Relaxed structures from a DFT study of interstitial Li at the intrinsic stacking fault on (111) in SiC (F-43m)

They can include metastable forms, forms that only their symmetry keeps from distorting, and reference structures, such as a clean host or a free molecule. Many lattices were held, and may come from another functional. Learned potentials proposed many of the starting structures, and made any amorphous part.

A periodic cell with the fault and a point defect at one site (132 C, 1 Li and 132 Si atoms, charge +1), relaxed in r2SCAN:
265
Lattice="9.2362 -5.3325 0 0 10.6651 0 0 0 27.6685" pbc="T T T"
Li 1.539 0.889 1.252
C 7.679 -2.655 1.878
C 3.083 -0.002 1.881
C 6.154 0.005 1.876
C 9.234 -0.004 1.876
C 1.539 2.672 1.881
C 4.635 2.677 1.878
C 7.702 2.667 1.876
C 3.081 5.328 1.876
C 6.16 5.337 1.876
C 9.231 5.33 1.88
C 1.539 7.979 1.878
C 4.613 8 1.876
Si 4.626 -0.893 2.515
Si 7.69 -0.879 2.513
Si 6.168 1.779 2.514
Si 9.231 1.768 2.513
Si 7.688 4.439 2.515
Si 1.539 4.454 2.515
Si 4.624 4.453 2.513
Si 3.083 7.101 2.513
Si 6.146 7.111 2.513
Si 9.175 -3.52 2.56
Si 3.139 1.813 2.56
Si 1.539 9.707 2.56
C 6.156 -3.554 4.396
C 9.23 -3.551 4.414
C 4.617 -0.887 4.396
C 7.695 -0.887 4.396
C 3.085 1.782 4.414
C 6.159 1.778 4.396
C 1.539 4.443 4.396
C 4.619 4.446 4.396
C 7.698 4.445 4.396
C -0.001 7.109 4.396
C 3.079 7.109 4.396
C 1.539 9.77 4.414
Si 6.158 -1.777 5.031
Si 9.234 -1.768 5.039
Si 1.539 0.889 5.035
Si 4.627 0.887 5.039
Si 7.697 0.889 5.032
Si 9.23 3.549 5.039
Si 3.081 3.564 5.039
Si 6.157 3.555 5.031
Si 1.539 6.222 5.031
Si 4.618 6.222 5.032
Si 7.688 6.219 5.039
Si 3.085 8.882 5.039
C 3.08 -1.778 6.914
C 6.158 -1.777 6.91
C 1.539 0.889 6.91
C 4.62 0.888 6.914
C 7.697 0.889 6.911
C 0 3.557 6.914
C 3.079 3.557 6.914
C 6.157 3.555 6.91
C 9.235 3.554 6.914
C 1.539 6.222 6.91
C 4.618 6.222 6.911
C 7.695 6.221 6.914
Si 9.235 -5.333 7.544
Si 4.62 -2.667 7.545
Si 7.696 -2.665 7.545
Si 3.08 0 7.545
Si 6.159 -0.001 7.545
Si 1.539 2.668 7.545
Si 4.619 2.667 7.545
Si 7.695 2.666 7.545
Si 0 5.335 7.545
Si 3.079 5.335 7.545
Si 6.156 5.332 7.545
Si 1.539 7.998 7.545
C 4.619 -2.666 9.424
C 7.697 -2.666 9.424
C 0 0 9.424
C 3.079 0 9.424
C 6.158 0 9.424
C 1.54 2.667 9.424
C 4.618 2.667 9.424
C 7.696 2.666 9.424
C 0 5.333 9.424
C 3.079 5.334 9.424
C 6.157 5.333 9.424
C 1.539 7.999 9.424
Si 6.158 -3.555 10.054
Si 1.539 -0.888 10.054
Si 4.619 -0.889 10.054
Si 7.697 -0.889 10.054
Si 0 1.778 10.054
Si 3.079 1.778 10.054
Si 6.157 1.778 10.054
Si 1.54 4.444 10.054
Si 4.618 4.444 10.054
Si 7.697 4.444 10.054
Si 0 7.111 10.054
Si 3.079 7.111 10.054
C 6.158 -3.555 11.935
C 1.54 -0.888 11.935
C 4.618 -0.888 11.935
C 7.697 -0.888 11.935
C 0 1.778 11.935
C 3.079 1.778 11.935
C 6.158 1.778 11.935
C 1.54 4.444 11.935
C 4.618 4.444 11.935
C 7.697 4.444 11.935
C 0 7.111 11.935
C 3.079 7.111 11.935
Si 7.697 -4.443 12.568
Si 3.079 -1.777 12.568
Si 6.158 -1.777 12.568
Si 1.54 0.889 12.568
Si 4.618 0.889 12.568
Si 7.697 0.889 12.568
Si 0 3.555 12.568
Si 3.079 3.555 12.568
Si 6.158 3.555 12.568
Si 1.54 6.222 12.568
Si 4.618 6.222 12.568
Si 0 8.888 12.568
C 7.697 -4.443 14.456
C 3.079 -1.777 14.456
C 6.158 -1.777 14.456
C 1.54 0.889 14.456
C 4.618 0.889 14.456
C 7.697 0.889 14.456
C 0 3.556 14.456
C 3.079 3.556 14.456
C 6.158 3.556 14.456
C 1.54 6.222 14.456
C 4.618 6.222 14.456
C 0 8.888 14.456
Si 6.158 -3.555 15.086
Si 1.54 -0.888 15.086
Si 4.618 -0.888 15.086
Si 7.697 -0.888 15.086
Si 0 1.778 15.086
Si 3.079 1.778 15.086
Si 6.158 1.778 15.086
Si 1.54 4.444 15.086
Si 4.618 4.444 15.086
Si 7.697 4.444 15.086
Si 0 7.111 15.086
Si 3.079 7.111 15.086
C 6.158 -3.554 16.977
C 1.54 -0.888 16.977
C 4.618 -0.888 16.977
C 7.697 -0.888 16.977
C 0 1.778 16.977
C 3.079 1.778 16.977
C 6.158 1.778 16.977
C 1.54 4.444 16.977
C 4.618 4.444 16.977
C 7.697 4.444 16.977
C 0 7.111 16.977
C 3.079 7.111 16.977
Si 7.697 -4.443 17.599
Si 3.079 -1.777 17.599
Si 6.158 -1.777 17.599
Si 1.54 0.889 17.599
Si 4.618 0.889 17.599
Si 7.697 0.889 17.599
Si 0 3.556 17.599
Si 3.079 3.556 17.599
Si 6.158 3.556 17.599
Si 1.54 6.222 17.599
Si 4.618 6.222 17.599
Si 0 8.888 17.599
C 7.697 -4.443 19.487
C 3.079 -1.777 19.487
C 6.158 -1.777 19.487
C 1.54 0.89 19.487
C 4.618 0.89 19.487
C 7.697 0.889 19.487
C 0 3.556 19.487
C 3.079 3.556 19.487
C 6.158 3.556 19.487
C 1.54 6.222 19.487
C 4.618 6.222 19.487
C 0 8.889 19.487
Si 4.618 -2.665 20.109
Si 7.697 -2.666 20.109
Si 0 0.001 20.109
Si 3.079 0.001 20.109
Si 6.158 0.001 20.109
Si 1.54 2.667 20.109
Si 4.618 2.667 20.109
Si 7.697 2.667 20.108
Si 0 5.333 20.108
Si 3.079 5.333 20.109
Si 6.158 5.333 20.108
Si 1.54 8 20.109
C 4.617 -2.665 21.999
C 7.697 -2.665 22
C 0 0.001 22.001
C 3.079 0.001 22.001
C 6.157 0.001 21.999
C 1.539 2.667 22.001
C 4.618 2.667 22
C 7.697 2.667 21.999
C 0 5.333 21.999
C 3.079 5.333 21.999
C 6.158 5.334 21.999
C 1.539 7.999 22
Si 6.156 -3.554 22.618
Si 1.539 -0.888 22.619
Si 4.619 -0.888 22.619
Si 7.696 -0.887 22.618
Si 0 1.778 22.619
Si 3.079 1.779 22.619
Si 6.159 1.779 22.618
Si 1.539 4.445 22.619
Si 4.619 4.445 22.619
Si 7.696 4.444 22.619
Si 0 7.109 22.618
Si 3.079 7.11 22.619
C 6.155 -3.553 24.511
C 9.235 -3.554 24.516
C 1.539 -0.889 24.516
C 4.618 -0.888 24.513
C 7.694 -0.887 24.511
C 3.079 1.779 24.516
C 6.16 1.78 24.511
C 1.539 4.445 24.513
C 4.621 4.446 24.511
C 7.696 4.444 24.513
C 0 7.108 24.511
C 3.078 7.108 24.511
Si 6.157 -1.777 25.134
Si 9.232 -1.772 25.125
Si 1.539 0.89 25.125
Si 4.624 0.891 25.125
Si 7.697 0.89 25.133
Si 9.234 3.55 25.125
Si 3.083 3.561 25.125
Si 6.157 3.556 25.134
Si 1.539 6.222 25.134
Si 4.618 6.222 25.133
Si 7.69 6.223 25.125
Si 3.081 8.882 25.125
C 6.158 -1.777 27.029
C 9.225 -1.764 27.02
C 1.539 0.889 27.025
C 4.635 0.892 27.02
C 7.697 0.889 27.027
C 9.23 3.539 27.02
C 3.089 3.569 27.02
C 6.156 3.555 27.029
C 1.539 6.223 27.029
C 4.618 6.222 27.027
C 7.679 6.225 27.02
C 3.084 8.872 27.02
Si 3.138 -0.034 27.608
Si 1.539 2.736 27.608
Si 9.176 5.299 27.607
Si 7.693 -2.663 27.655
Si 6.168 -0.002 27.656
Si 9.233 0.011 27.656
Si 4.621 2.669 27.655
Si 7.689 2.659 27.656
Si 3.082 5.344 27.656
Si 6.147 5.331 27.656
Si 1.539 7.996 27.655
Si 4.625 7.992 27.656

A periodic cell with the fault and a point defect at one site (132 C, 1 Li and 132 Si atoms, charge +1), relaxed in r2SCAN:
265
Lattice="9.2362 -5.3325 0 0 10.6651 0 0 0 27.6685" pbc="T T T"
C 4.618 -2.666 1.876
C 7.697 -2.666 1.876
C 0 0 1.874
C 3.078 0 1.874
C 6.157 0 1.876
C 1.539 2.666 1.874
C 4.618 2.667 1.876
C 7.697 2.666 1.876
C 0 5.333 1.876
C 3.079 5.333 1.876
C 6.157 5.333 1.876
C 1.539 7.999 1.876
Si 6.157 -3.555 2.497
Si 1.539 -0.888 2.495
Si 4.617 -0.888 2.495
Si 7.697 -0.888 2.497
Si 0 1.778 2.495
Si 3.079 1.778 2.495
Si 6.157 1.778 2.497
Si 1.539 4.443 2.495
Si 4.618 4.444 2.497
Si 7.698 4.445 2.495
Si 0 7.11 2.497
Si 3.079 7.11 2.497
C 6.157 -3.554 4.389
C 1.539 -0.888 4.387
C 4.616 -0.887 4.386
C 7.696 -0.888 4.389
C 0 1.778 4.387
C 3.078 1.778 4.387
C 6.158 1.779 4.389
C 1.539 4.442 4.386
C 4.619 4.445 4.389
C 7.699 4.446 4.386
C 0 7.11 4.389
C 3.078 7.11 4.389
Si 7.697 -4.443 5.006
Si 3.078 -1.776 5.006
Si 6.153 -1.775 5.004
Si 1.539 0.889 5.006
Si 4.617 0.89 5.006
Si 7.697 0.889 5.01
Si 0 3.555 5.006
Si 3.079 3.555 5.006
Si 6.161 3.558 5.004
Si 1.539 6.218 5.004
Si 4.618 6.222 5.01
Si 0.001 8.889 5.007
C 7.698 -4.44 6.902
C 3.076 -1.777 6.902
C 6.147 -1.771 6.895
C 9.234 -1.779 6.902
C 1.539 0.89 6.9
C 4.617 0.892 6.902
C 7.697 0.89 6.903
C 3.081 3.553 6.902
C 6.168 3.562 6.895
C 1.539 6.211 6.895
C 4.618 6.222 6.903
C 0.003 8.888 6.902
Si 7.682 -2.657 7.498
Si 0.003 0.003 7.52
Si 3.076 0.003 7.52
Si 6.156 0.005 7.523
Si 9.234 -0.003 7.523
Si 1.539 2.664 7.52
Si 4.633 2.676 7.498
Si 7.701 2.667 7.523
Si 3.081 5.33 7.523
Si 6.16 5.337 7.523
Si 1.539 7.984 7.499
Si 4.614 7.999 7.523
C 7.635 -2.629 9.391
C 0.012 0.009 9.425
C 3.067 0.009 9.425
C 6.148 0.012 9.416
C 9.232 -0.013 9.416
C 1.539 2.653 9.425
C 4.68 2.703 9.391
C 7.712 2.67 9.416
C 3.084 5.32 9.416
C 6.168 5.345 9.416
C 1.539 7.931 9.392
C 4.604 8.003 9.416
Si 9.113 -3.483 9.993
Si 7.68 -0.866 10.047
Si 3.203 1.849 9.993
Si 6.185 1.782 10.047
Si 9.227 1.754 10.047
Si 4.635 4.467 10.047
Si 3.089 7.087 10.047
Si 6.13 7.115 10.047
Si 1.54 9.64 9.995
Si 4.615 -0.886 10.051
Si 1.54 4.442 10.051
Si 7.7 4.446 10.051
Li 1.54 0.901 10.687
C 6.157 -3.553 11.93
C 1.54 -0.876 11.924
C 4.618 -0.888 11.934
C 7.695 -0.889 11.93
C 0.01 1.773 11.923
C 3.069 1.773 11.923
C 6.158 1.78 11.93
C 1.539 4.444 11.934
C 4.62 4.443 11.93
C 7.698 4.445 11.934
C 0.002 7.11 11.93
C 3.077 7.11 11.93
Si 3.082 -1.779 12.57
Si 6.157 -1.776 12.572
Si 4.621 0.888 12.57
Si 7.697 0.889 12.572
Si 0 3.559 12.57
Si 3.079 3.559 12.57
Si 6.159 3.556 12.572
Si 9.234 3.554 12.57
Si 1.54 6.221 12.572
Si 4.618 6.222 12.572
Si 7.694 6.22 12.57
Si 1.539 0.889 12.723
C 7.699 -4.442 14.458
C 3.077 -1.776 14.458
C 6.157 -1.777 14.457
C 1.539 0.889 14.533
C 4.616 0.89 14.458
C 7.697 0.889 14.456
C 0 3.553 14.458
C 3.079 3.553 14.458
C 6.158 3.556 14.457
C 1.539 6.22 14.457
C 4.618 6.221 14.456
C 0.002 8.889 14.458
Si 6.156 -3.554 15.096
Si 9.219 -3.545 15.121
Si 4.618 -0.889 15.097
Si 7.695 -0.888 15.096
Si 3.096 1.788 15.121
Si 6.159 1.779 15.096
Si 1.539 4.444 15.097
Si 4.62 4.445 15.096
Si 7.697 4.444 15.097
Si 0 7.108 15.096
Si 3.079 7.108 15.096
Si 1.539 9.756 15.121
C 6.157 -3.555 16.981
C 9.232 -3.553 16.995
C 4.617 -0.889 16.983
C 7.697 -0.889 16.981
C 3.082 1.78 16.995
C 6.158 1.777 16.981
C 1.539 4.443 16.982
C 4.618 4.444 16.981
C 7.697 4.444 16.982
C 0 7.11 16.981
C 3.079 7.11 16.981
C 1.539 9.772 16.995
Si 6.158 -1.778 17.614
Si 9.235 -1.774 17.619
Si 1.539 0.889 17.62
Si 4.622 0.888 17.619
Si 7.697 0.889 17.613
Si 3.079 3.559 17.619
Si 6.157 3.555 17.613
Si 9.233 3.552 17.619
Si 1.539 6.221 17.613
Si 4.618 6.221 17.613
Si 7.693 6.22 17.619
Si 3.081 8.885 17.619
C 3.08 -1.779 19.497
C 6.158 -1.778 19.494
C 1.539 0.889 19.498
C 4.619 0.888 19.497
C 7.697 0.889 19.494
C 0 3.556 19.497
C 3.078 3.556 19.497
C 6.157 3.555 19.494
C 9.235 3.554 19.497
C 1.539 6.221 19.494
C 4.618 6.221 19.494
C 7.695 6.221 19.497
Si 4.619 -2.667 20.126
Si 7.696 -2.666 20.126
Si 3.079 -0.001 20.126
Si 6.158 -0.001 20.126
Si 1.539 2.667 20.126
Si 4.618 2.666 20.126
Si 7.695 2.666 20.126
Si 0 5.333 20.126
Si 3.078 5.333 20.126
Si 6.156 5.332 20.126
Si 9.235 5.332 20.126
Si 1.539 7.998 20.126
C 4.618 -2.667 22.008
C 7.696 -2.666 22.008
C 0 0 22.008
C 3.078 0 22.008
C 6.157 0 22.008
C 1.539 2.666 22.008
C 4.618 2.666 22.008
C 7.696 2.666 22.008
C 0 5.333 22.008
C 3.078 5.333 22.008
C 6.157 5.332 22.008
C 1.539 7.998 22.008
Si 6.157 -3.555 22.635
Si 1.539 -0.889 22.635
Si 4.618 -0.889 22.635
Si 7.697 -0.889 22.635
Si -0.001 1.777 22.635
Si 3.078 1.777 22.635
Si 6.157 1.777 22.635
Si 1.539 4.444 22.635
Si 4.618 4.444 22.635
Si 7.696 4.443 22.635
Si 0 7.11 22.635
Si 3.079 7.11 22.635
C 6.157 -3.555 24.52
C 1.539 -0.889 24.519
C 4.618 -0.889 24.52
C 7.697 -0.889 24.52
C 0 1.777 24.519
C 3.078 1.777 24.519
C 6.157 1.777 24.52
C 1.539 4.444 24.52
C 4.618 4.444 24.52
C 7.697 4.444 24.52
C 0 7.11 24.52
C 3.079 7.11 24.52
Si 7.696 -4.444 25.145
Si 3.078 -1.778 25.145
Si 6.157 -1.778 25.145
Si 1.539 0.888 25.144
Si 4.618 0.889 25.145
Si 7.697 0.889 25.145
Si 0 3.555 25.145
Si 3.079 3.555 25.145
Si 6.157 3.555 25.145
Si 1.539 6.221 25.145
Si 4.618 6.221 25.145
Si 0 8.887 25.145
C 7.697 -4.444 27.032
C 3.078 -1.778 27.032
C 6.157 -1.778 27.032
C 1.539 0.889 27.031
C 4.618 0.889 27.032
C 7.697 0.889 27.032
C 0 3.555 27.032
C 3.079 3.555 27.032
C 6.157 3.555 27.032
C 1.539 6.221 27.032
C 4.618 6.221 27.032
C 0 8.887 27.032
Si 4.618 -2.666 27.655
Si 7.697 -2.666 27.655
Si 0 0 27.654
Si 3.078 0 27.654
Si 6.157 0 27.655
Si 1.539 2.666 27.654
Si 4.618 2.666 27.655
Si 7.697 2.666 27.655
Si 0 5.332 27.655
Si 3.079 5.333 27.655
Si 6.157 5.333 27.655
Si 1.539 7.999 27.655

A periodic cell with the fault and a point defect at one site (132 C, 1 Li and 132 Si atoms, charge +1), relaxed in r2SCAN:
265
Lattice="9.2362 -5.3325 0 0 10.6651 0 0 0 27.6685" pbc="T T T"
Si 7.696 -2.667 -0.001
Si 3.08 -0.001 -0.001
Si 6.159 -0.001 -0.001
Si 1.54 2.666 -0.001
Si 4.619 2.665 -0.001
Si 0 5.333 -0.001
Si 3.079 5.333 -0.001
Si 6.156 5.331 -0.001
Si 1.54 8 -0.001
Si -0.001 10.664 -0.001
C 4.618 -2.667 1.88
C 7.697 -2.667 1.882
C 0 -0.001 1.882
C 3.079 -0.001 1.882
C 6.158 -0.001 1.881
C 1.539 2.666 1.882
C 4.618 2.665 1.882
C 7.697 2.666 1.88
C 0 5.332 1.882
C 3.079 5.332 1.882
C 6.157 5.331 1.881
C 1.54 7.999 1.881
Si 6.157 -3.556 2.509
Si 1.54 -0.889 2.509
Si 4.619 -0.89 2.509
Si 7.697 -0.89 2.509
Si 0 1.777 2.509
Si 3.079 1.777 2.509
Si 6.158 1.777 2.509
Si 1.54 4.443 2.509
Si 4.618 4.443 2.509
Si 7.697 4.443 2.509
Si 0 7.11 2.509
Si 3.079 7.11 2.509
C 1.539 -0.889 4.394
C 4.618 -0.89 4.394
C 7.697 -0.89 4.394
C 0 1.777 4.394
C 3.078 1.777 4.394
C 6.158 1.777 4.394
C 1.539 4.443 4.394
C 4.618 4.443 4.394
C 7.696 4.443 4.394
C 0 7.11 4.394
C 3.078 7.11 4.394
C 6.157 7.109 4.394
Si 7.696 -4.444 5.019
Si 3.079 -1.778 5.019
Si 6.158 -1.778 5.019
Si 1.539 0.888 5.019
Si 4.618 0.888 5.019
Si 7.697 0.888 5.019
Si 0 3.554 5.019
Si 3.078 3.554 5.019
Si 6.157 3.554 5.019
Si 1.539 6.221 5.019
Si 4.618 6.221 5.019
Si 0 8.887 5.019
C 7.696 -4.444 6.906
C 3.079 -1.778 6.906
C 6.157 -1.778 6.906
C 1.539 0.889 6.906
C 4.618 0.888 6.906
C 7.697 0.888 6.906
C 0 3.555 6.906
C 3.078 3.555 6.906
C 6.157 3.555 6.906
C 1.539 6.221 6.906
C 4.618 6.221 6.906
C 0 8.888 6.906
Si 4.618 -2.667 7.529
Si 7.697 -2.667 7.529
Si 0 0 7.529
Si 3.078 0 7.529
Si 6.158 0 7.528
Si 1.539 2.666 7.529
Si 4.618 2.666 7.529
Si 7.697 2.666 7.529
Si 0 5.332 7.529
Si 3.078 5.332 7.529
Si 6.157 5.332 7.529
Si 1.539 7.999 7.528
C 4.618 -2.667 9.418
C 7.697 -2.667 9.419
C 0 0 9.418
C 3.078 0 9.419
C 6.157 0 9.418
C 1.539 2.666 9.42
C 4.617 2.666 9.419
C 7.696 2.666 9.418
C 0 5.332 9.419
C 3.078 5.332 9.419
C 6.157 5.332 9.418
C 1.539 7.999 9.418
Si 6.158 -3.555 10.037
Si 1.539 -0.889 10.038
Si 4.618 -0.889 10.037
Si 7.697 -0.889 10.038
Si 0 1.777 10.04
Si 3.078 1.777 10.04
Si 6.157 1.777 10.037
Si 1.539 4.443 10.04
Si 4.617 4.443 10.038
Si 7.697 4.444 10.037
Si 0 7.11 10.037
Si 3.078 7.109 10.037
C 6.158 -3.555 11.927
C 1.539 -0.889 11.93
C 4.617 -0.888 11.927
C 7.696 -0.889 11.93
C 0 1.777 11.933
C 3.078 1.777 11.933
C 6.156 1.777 11.927
C 1.539 4.443 11.933
C 4.618 4.444 11.93
C 7.697 4.445 11.927
C 0 7.109 11.927
C 3.078 7.109 11.927
Si 6.155 -1.778 12.55
Si 7.696 0.891 12.55
Si 6.16 3.554 12.55
Si 9.234 3.553 12.55
Si 4.619 6.223 12.549
Si 3.08 8.885 12.55
Si 7.697 -4.444 12.555
Si 1.539 0.888 12.555
Si 4.618 0.889 12.555
Si -0.001 3.555 12.556
Si 3.079 3.555 12.555
Si 1.539 6.221 12.554
C 6.151 -1.777 14.445
C 7.693 0.894 14.445
C 9.233 3.549 14.445
C 6.164 3.555 14.445
C 4.621 6.226 14.445
C 3.081 8.882 14.445
C 7.698 -4.443 14.454
C 9.232 -1.775 14.458
C 1.539 0.884 14.458
C 4.617 0.889 14.454
C 3.083 3.557 14.458
C 1.539 6.22 14.453
Si 6.16 -3.552 15.075
Si 4.614 -0.889 15.075
Si 7.681 -0.88 15.051
Si -0.001 1.777 15.076
Si 3.079 1.777 15.076
Si 6.155 1.781 15.075
Si 9.234 1.773 15.074
Si 1.539 4.444 15.076
Si 7.701 4.444 15.075
Si 4.634 4.453 15.051
Si 3.081 7.106 15.074
Si 1.539 9.757 15.051
C 7.634 -0.853 16.948
C 4.681 4.48 16.948
C 1.539 9.703 16.948
C 6.167 -3.543 16.972
C 4.603 -0.887 16.972
C 0.012 1.784 16.984
C 3.067 1.784 16.983
C 6.148 1.789 16.972
C 9.23 1.763 16.972
C 1.539 4.43 16.983
C 7.712 4.445 16.972
C 3.085 7.096 16.972
Si 9.112 -1.706 17.548
Si 1.539 0.745 17.548
Si 3.203 3.626 17.548
Si 7.699 -4.443 17.606
Si 6.13 -1.774 17.604
Si 4.616 0.89 17.606
Si 7.68 0.91 17.604
Si 9.226 3.529 17.604
Si 6.185 3.558 17.604
Si 1.539 6.219 17.606
Si 4.635 6.243 17.604
Si 3.089 8.862 17.604
Li 1.54 2.665 18.225
C 6.158 -1.776 19.487
C 1.54 0.9 19.478
C 4.619 0.888 19.489
C 7.696 0.888 19.487
C 0.009 3.549 19.478
C 3.069 3.549 19.478
C 6.158 3.556 19.487
C 1.54 6.222 19.489
C 4.619 6.22 19.487
C 7.696 6.22 19.489
C 0.001 8.887 19.487
C 3.078 8.887 19.487
Si 4.618 -2.667 20.125
Si 7.694 -2.67 20.122
Si 3.083 -0.001 20.122
Si 6.158 0 20.124
Si 4.621 2.662 20.122
Si 7.697 2.666 20.125
Si 0.002 5.337 20.122
Si 3.077 5.337 20.122
Si 6.158 5.332 20.124
Si 9.232 5.332 20.122
Si 1.54 7.999 20.124
Si 1.539 2.666 20.268
C 4.618 -2.667 22.005
C 7.699 -2.667 22.006
C 0.001 0.001 22.006
C 3.078 0.001 22.006
C 6.158 -0.001 22.005
C 4.617 2.666 22.006
C 7.697 2.666 22.005
C 0.001 5.331 22.006
C 3.078 5.331 22.006
C 6.157 5.332 22.005
C 1.54 7.999 22.005
C 1.54 2.666 22.078
Si 1.54 -0.89 22.641
Si 4.62 -0.89 22.64
Si 7.696 -0.889 22.641
Si 6.159 1.776 22.64
Si 4.619 4.444 22.641
Si 7.696 4.443 22.64
Si 0 7.112 22.64
Si 3.079 7.112 22.64
Si 6.156 7.109 22.64
Si 9.22 -3.565 22.663
Si 3.096 1.768 22.663
Si 1.54 4.463 22.663
C 6.158 -3.556 24.521
C 9.233 -3.558 24.534
C 1.54 -0.889 24.521
C 4.619 -0.889 24.521
C 7.697 -0.89 24.521
C 3.083 1.775 24.534
C 6.158 1.777 24.521
C 1.54 4.448 24.534
C 4.618 4.443 24.521
C 7.697 4.443 24.521
C 0.001 7.11 24.521
C 3.079 7.11 24.521
Si 3.08 -1.778 25.154
Si 6.158 -1.779 25.154
Si 9.234 -1.777 25.159
Si 1.54 0.886 25.159
Si 4.623 0.886 25.16
Si 7.698 0.888 25.154
Si 3.081 3.556 25.159
Si 6.158 3.554 25.154
Si 1.54 6.226 25.159
Si 4.618 6.221 25.154
Si 7.693 6.218 25.16
Si 0 8.887 25.154
C 3.079 -1.778 27.035
C 6.158 -1.778 27.035
C 1.54 0.887 27.039
C 4.62 0.887 27.039
C 7.697 0.888 27.035
C 0 3.555 27.039
C 3.079 3.555 27.039
C 6.158 3.554 27.035
C 1.54 6.223 27.039
C 4.618 6.221 27.035
C 7.695 6.22 27.039
C 0 8.887 27.035
Si 4.618 -2.667 27.666
Si 7.697 2.666 27.666
